Relaxed point defects in Sn2TiZrO6 (R3)

Each is one defect in a periodic cell, named by the atoms that it adds and removes. Nearby atoms may have rearranged, and its site needn't be the most stable one. Unless it was free, the lattice is the bulk crystal's, which may come from another functional.

One Ti vacancy (O42Sn14Ti6Zr7, net moment 2 μB), relaxed in r2SCAN:
69
Lattice="-2.6281 -7.5868 7.1505 -7.8844 -1.5174 -7.1505 0 0 -21.4514" pbc="T T T"
Sn -7.806 -4.674 -23.654
O -6.99 -3.121 -22.757
O -9.641 -7.469 -22.602
O -4.366 -1.467 -22.556
Ti -2.728 -1.546 -21.505
Zr -5.604 -2.807 -21.393
O -3.546 -2.898 -20.469
O -8.862 -6.186 -20.38
O -1.032 -1.53 -20.429
O -6.1 -4.607 -20.333
O -6.016 -1.386 -20.093
Sn 0 0 -19.361
Sn -7.864 -4.784 -19.228
Sn -7.818 -7.458 -16.504
Sn -5.274 -2.953 -16.405
O -9.571 -7.527 -15.606
O -4.48 -7.649 -15.451
O -7.009 -5.907 -15.409
O -4.245 -4.541 -15.441
O -1.715 -3.072 -15.405
O -7.122 -3.099 -15.313
O -4.352 -1.416 -15.285
Ti -2.603 -4.452 -14.354
Zr -5.21 -6.032 -14.347
Ti -7.983 -4.573 -14.291
Zr -2.257 -1.331 -14.243
O -3.437 -5.928 -13.279
O -3.365 -3.067 -13.318
O -5.981 -7.616 -13.229
O -8.729 -6.014 -13.183
O -6.211 -4.591 -13.218
O -6.072 -1.425 -13.142
O -0.82 -1.684 -12.942
Sn -5.155 -3.087 -12.178
Sn -7.694 -7.453 -12.078
Sn -5.401 -6.076 -9.353
Sn -2.548 -1.543 -9.254
O -4.465 -7.56 -8.456
O -7.148 -6.151 -8.259
O -4.431 -4.565 -8.255
O -6.904 -3.09 -8.301
O -4.438 -1.641 -8.291
O -9.524 -7.653 -8.163
O -1.678 -3.11 -8.135
Zr -7.94 -4.53 -7.197
Ti -5.182 -3.107 -7.204
Ti -7.817 -7.662 -7.141
Zr -2.652 -4.967 -7.092
Zr 0 0 -7.023
O -3.601 -3.139 -6.168
O -8.688 -6.118 -6.068
O -6.183 -4.406 -6.079
O -6.043 -1.646 -6.128
O -6.196 -7.587 -6.032
O -0.826 -1.616 -5.992
O -3.676 -6.035 -5.792
Sn -2.724 -1.579 -5.028
Sn -5.467 -5.971 -4.927
Sn 0 0 -2.195
Sn -2.69 -4.609 -2.104
O -6.868 -6.15 -1.108
O -1.83 -2.923 -1.14
O -4.379 -7.456 -1.012
O -4.482 -4.579 -0.984
Zr -7.876 -7.646 -0.046
Ti -5.225 -5.974 0.01
O -6.127 -7.5 1.083
O -3.615 -6.063 1.159
Sn -2.634 -4.438 2.123
